Relaxed structures: C2/c NdNbO4(22-1) on P-421m BaTe3(100)

2 cells of NdNbO4(22-1) on 3 of BaTe3(100), with [102] along [010]; the film is strained by +3.0% and −1.5% in the plane and −0.6% along its normal. The learned potential PET-MAD placed the film on the substrate, for up to three pairs of terminations. DFT then relaxed up to 6 Å on each side of the interface, with the rest of the substrate held and the rest of the film rigid, and the same atoms of each slab alone.

The interface (18 Ba, 24 Nb, 24 Nd, 96 O and 54 Te atoms), relaxed in r2SCAN+rVV10:
216
Lattice="0 7.9709 0 -13.2792 0 0 0 0 56" pbc="T T F"
Te -11.101 1.982 6.643
Te -6.675 1.982 6.643
Te -2.248 1.982 6.643
Te -9.348 0.34 8.081
Te -4.922 0.34 8.081
Te -0.496 0.34 8.081
Ba -13.275 3.974 8.643
Ba -8.849 3.974 8.643
Ba -4.423 3.974 8.643
Te -11.026 6.573 9.704
Te -6.599 6.573 9.704
Te -2.173 6.573 9.704
Te -11.057 2.357 10.769
Te -6.63 2.357 10.769
Te -2.204 2.357 10.769
Ba -8.853 0 12.319
Ba -4.426 0 12.319
Ba 0 0 12.319
Te -12.742 3.985 12.319
Te -8.316 3.985 12.319
Te -3.889 3.985 12.319
Te -11.082 5.586 13.919
Te -6.655 5.586 13.919
Te -2.229 5.586 13.919
Te -11.05 1.601 14.703
Te -6.624 1.601 14.703
Te -2.197 1.601 14.703
Te -9.39 0 16.304
Te -4.964 0 16.304
Te -0.537 0 16.304
Ba -8.853 3.985 16.304
Ba -4.426 3.985 16.304
Ba 0 3.985 16.304
Te -11.05 6.37 17.905
Te -6.624 6.37 17.905
Te -2.197 6.37 17.905
Te -11.082 2.385 18.689
Te -6.655 2.385 18.689
Te -2.229 2.385 18.689
Ba -8.853 0 20.29
Ba -4.426 0 20.29
Ba 0 0 20.29
Te -12.742 3.985 20.29
Te -8.316 3.985 20.29
Te -3.889 3.985 20.29
Te -11.082 5.586 21.89
Te -6.655 5.586 21.89
Te -2.229 5.586 21.89
Te -11.05 1.601 22.674
Te -6.624 1.601 22.674
Te -2.197 1.601 22.674
Te -9.39 0 24.275
Te -4.964 0 24.275
Te -0.537 0 24.275
Ba -8.853 3.985 24.275
Ba -4.426 3.985 24.275
Ba 0 3.985 24.275
Te -11.085 6.336 25.741
Te -2.245 6.377 25.86
Te -6.615 6.466 25.953
Te -10.977 2.203 26.644
Te -2.331 2.307 26.805
Te -6.44 2.442 26.977
Te -12.868 3.748 28.079
Te -8.751 3.985 28.138
Ba -13.204 7.911 28.062
Te -4.056 3.831 28.406
Ba -4.452 7.892 28.706
Ba -8.58 0.709 29.308
Te -11.023 5.565 29.401
Te -1.811 5.461 29.661
Te -7.149 5.561 29.807
O -12.967 0.183 30.589
O -6.276 0.389 30.564
O -10.213 0.49 31.492
O -3.73 0.44 31.566
O -8.09 2.429 31.555
O -1.318 2.386 31.689
O -3.898 3.745 32.055
O -10.534 3.816 32.155
Nb -12.761 0.126 32.341
Nb -6.053 0.118 32.347
Nb -9.716 2.115 32.344
Nb -3.006 2.079 32.269
Nd -12.884 4.005 32.26
Nd -6.25 3.921 32.37
Nd -9.609 6.076 32.376
Nd -2.979 6.114 32.453
O -5.298 6.326 32.727
O -11.949 6.38 32.755
O -7.776 7.646 32.934
O -12.116 1.85 32.997
O -1.193 7.659 32.993
O -5.614 1.812 33.106
O -8.178 4.502 33.648
O -1.522 4.532 33.627
O -9.498 1.757 34.144
O -2.9 1.758 34.093
O -9.974 6.529 34.645
O -12.312 4.426 34.653
O -5.665 4.404 34.685
O -3.335 6.531 34.713
O -12.448 7.944 35.02
O -5.813 7.916 35.01
Nb -11.719 6.196 35.229
Nb -5.085 6.18 35.246
Nd -8.199 0.195 35.336
Nd -1.563 0.22 35.343
Nd -11.478 2.214 35.403
Nd -4.826 2.199 35.417
Nb -7.976 4.227 35.489
Nb -1.326 4.245 35.465
O -7.257 2.476 35.837
O -0.614 2.488 35.814
O -9.71 3.913 36.037
O -3.057 3.911 36.028
O -7.377 5.982 36.031
O -0.734 5.994 36.026
O -10.117 0.669 36.714
O -3.477 0.669 36.714
O -11.446 5.937 37.044
O -4.806 5.937 37.044
O -7.616 0.565 37.748
O -0.977 0.565 37.748
O -11.948 2.719 37.691
O -5.308 2.719 37.691
O -7.671 4.157 37.949
O -1.032 4.157 37.949
Nb -7.022 2.368 38.255
Nb -0.383 2.368 38.255
Nd -10.133 4.373 38.355
Nd -3.493 4.373 38.355
Nd -6.713 6.376 38.426
Nd -0.074 6.376 38.426
Nb -9.824 0.409 38.525
Nb -3.184 0.409 38.525
O -9.178 6.587 38.842
O -2.539 6.587 38.842
O -9.242 2.211 39.042
O -2.602 2.211 39.042
O -11.535 0.05 39.093
O -4.896 0.05 39.093
O -12.043 4.806 39.736
O -5.403 4.806 39.736
O -6.732 2.103 40.065
O -0.093 2.103 40.065
O -7.235 6.856 40.712
O -0.595 6.856 40.712
O -9.542 4.702 40.77
O -2.903 4.702 40.77
O -9.598 0.324 40.971
O -2.958 0.324 40.971
Nb -8.948 6.505 41.277
Nb -2.309 6.505 41.277
Nd -12.059 0.539 41.376
Nd -5.42 0.539 41.376
Nd -8.64 2.542 41.448
Nd -2 2.542 41.448
Nb -11.75 4.546 41.547
Nb -5.111 4.546 41.547
O -11.105 2.753 41.864
O -4.465 2.753 41.864
O -6.822 4.187 42.115
O -0.183 4.187 42.115
O -11.168 6.348 42.063
O -4.529 6.348 42.063
O -7.33 0.972 42.758
O -0.69 0.972 42.758
O -8.659 6.24 43.087
O -2.019 6.24 43.087
O -11.435 0.961 43.846
O -4.795 0.961 43.846
O -9.071 2.967 43.819
O -2.432 2.967 43.819
O -11.503 4.419 43.99
O -4.863 4.419 43.99
Nb -10.795 2.681 44.4
Nb -4.156 2.681 44.4
Nd -7.308 4.735 44.425
Nd -0.669 4.735 44.425
Nd -10.585 6.698 44.535
Nd -3.945 6.698 44.535
Nb -7.069 0.779 44.588
Nb -0.429 0.779 44.588
O -13.006 7.017 44.831
O -6.367 7.017 44.831
O -8.798 0.406 45.222
O -2.159 0.406 45.222
O -13.105 2.538 45.192
O -6.465 2.538 45.192
O -9.269 5.054 45.804
O -2.63 5.054 45.804
O -10.59 2.41 46.241
O -3.951 2.41 46.241
O -11.003 7.302 46.838
O -4.364 7.302 46.838
O -13.181 5.077 46.855
O -6.542 5.077 46.855
O -6.868 0.679 47.123
O -0.229 0.679 47.123
Nd -9.177 0.752 47.484
Nd -2.538 0.752 47.484
Nd -12.537 3.011 47.543
Nd -5.897 3.011 47.543
Nb -9.065 4.826 47.635
Nb -2.425 4.826 47.635
Nb -12.739 6.897 47.555
Nb -6.099 6.897 47.555
O -8.206 3.156 48.032
O -1.566 3.156 48.032
O -8.378 6.534 48.144
O -1.739 6.534 48.144
O -10.71 4.465 48.311
O -4.071 4.465 48.311
O -12.373 7.033 49.244
O -5.734 7.033 49.244

The strained slab of C2/c NdNbO4(22-1) alone (24 Nb, 24 Nd and 96 O atoms), relaxed in r2SCAN+rVV10:
144
Lattice="0 7.9709 0 -13.2792 0 0 0 0 32" pbc="T T F"
O -13 0.003 6.741
O -6.36 0.003 6.741
O -8.037 2.492 7.729
O -1.397 2.492 7.729
O -10.378 0.398 7.87
O -3.738 0.398 7.87
O -10.552 3.808 7.984
O -3.912 3.808 7.984
Nb -12.682 0.067 8.431
Nb -6.042 0.067 8.431
Nb -9.699 2.119 8.365
Nb -3.059 2.119 8.365
Nd -12.873 3.917 8.514
Nd -6.233 3.917 8.514
Nd -9.635 6.175 8.551
Nd -2.996 6.175 8.551
O -11.953 6.245 8.882
O -5.313 6.245 8.882
O -7.786 7.607 9.12
O -1.147 7.607 9.12
O -12.199 1.869 9.162
O -5.56 1.869 9.162
O -8.192 4.559 9.737
O -1.552 4.559 9.737
O -9.502 1.879 10.193
O -2.862 1.879 10.193
O -12.325 4.384 10.799
O -5.686 4.384 10.799
O -9.992 6.556 10.761
O -3.352 6.556 10.76
O -12.442 7.931 11.146
O -5.803 7.931 11.146
Nb -11.744 6.186 11.339
Nb -5.104 6.186 11.339
Nd -8.2 0.243 11.413
Nd -1.56 0.243 11.413
Nd -11.473 2.193 11.514
Nd -4.833 2.193 11.514
Nb -7.985 4.248 11.577
Nb -1.345 4.248 11.577
O -7.27 2.492 11.931
O -0.63 2.492 11.931
O -9.717 3.944 12.136
O -3.077 3.944 12.136
O -7.371 6.001 12.115
O -0.731 6.001 12.115
O -10.115 0.684 12.813
O -3.476 0.684 12.813
O -11.444 5.953 13.142
O -4.805 5.953 13.142
O -7.615 0.58 13.846
O -0.975 0.58 13.846
O -11.947 2.735 13.789
O -5.307 2.735 13.789
O -7.67 4.173 14.048
O -1.03 4.173 14.048
Nb -7.021 2.383 14.354
Nb -0.381 2.383 14.354
Nd -10.132 4.389 14.453
Nd -3.492 4.389 14.453
Nd -6.712 6.391 14.525
Nd -0.073 6.391 14.525
Nb -9.822 0.425 14.623
Nb -3.183 0.425 14.623
O -9.177 6.603 14.941
O -2.537 6.603 14.941
O -9.241 2.227 15.14
O -2.601 2.227 15.14
O -11.534 0.066 15.191
O -4.895 0.066 15.191
O -12.042 4.821 15.834
O -5.402 4.821 15.834
O -6.731 2.119 16.164
O -0.091 2.119 16.164
O -7.233 6.871 16.811
O -0.594 6.871 16.811
O -9.541 4.717 16.868
O -2.901 4.717 16.868
O -9.596 0.339 17.069
O -2.957 0.339 17.069
Nb -8.947 6.52 17.375
Nb -2.308 6.52 17.375
Nd -12.058 0.555 17.475
Nd -5.418 0.555 17.475
Nd -8.639 2.557 17.546
Nd -1.999 2.557 17.546
Nb -11.749 4.562 17.645
Nb -5.109 4.562 17.645
O -11.103 2.769 17.962
O -4.464 2.769 17.962
O -6.821 4.203 18.213
O -0.181 4.203 18.213
O -11.167 6.363 18.162
O -4.527 6.363 18.162
O -7.328 0.987 18.856
O -0.689 0.987 18.856
O -8.658 6.256 19.185
O -2.018 6.256 19.185
O -11.433 0.977 19.944
O -4.794 0.977 19.944
O -9.07 2.982 19.918
O -2.43 2.982 19.918
O -11.502 4.434 20.089
O -4.862 4.434 20.089
Nb -10.794 2.696 20.499
Nb -4.154 2.696 20.499
Nd -7.307 4.75 20.523
Nd -0.668 4.75 20.523
Nd -10.584 6.713 20.633
Nd -3.944 6.713 20.633
Nb -7.068 0.795 20.686
Nb -0.428 0.795 20.686
O -13.005 7.032 20.93
O -6.365 7.032 20.93
O -8.797 0.421 21.321
O -2.157 0.421 21.321
O -13.103 2.553 21.29
O -6.464 2.553 21.29
O -9.268 5.07 21.902
O -2.628 5.07 21.902
O -10.589 2.425 22.34
O -3.95 2.425 22.34
O -11.002 7.317 22.936
O -4.362 7.317 22.936
O -13.18 5.093 22.953
O -6.54 5.093 22.953
O -6.867 0.694 23.222
O -0.227 0.694 23.222
Nd -9.176 0.767 23.582
Nd -2.536 0.767 23.582
Nd -12.536 3.027 23.641
Nd -5.896 3.027 23.641
Nb -9.063 4.841 23.733
Nb -2.424 4.841 23.733
Nb -12.737 6.912 23.654
Nb -6.098 6.912 23.654
O -8.205 3.172 24.131
O -1.565 3.172 24.131
O -8.377 6.55 24.243
O -1.737 6.55 24.243
O -10.709 4.481 24.41
O -4.07 4.481 24.41
O -12.372 7.049 25.342
O -5.732 7.049 25.342
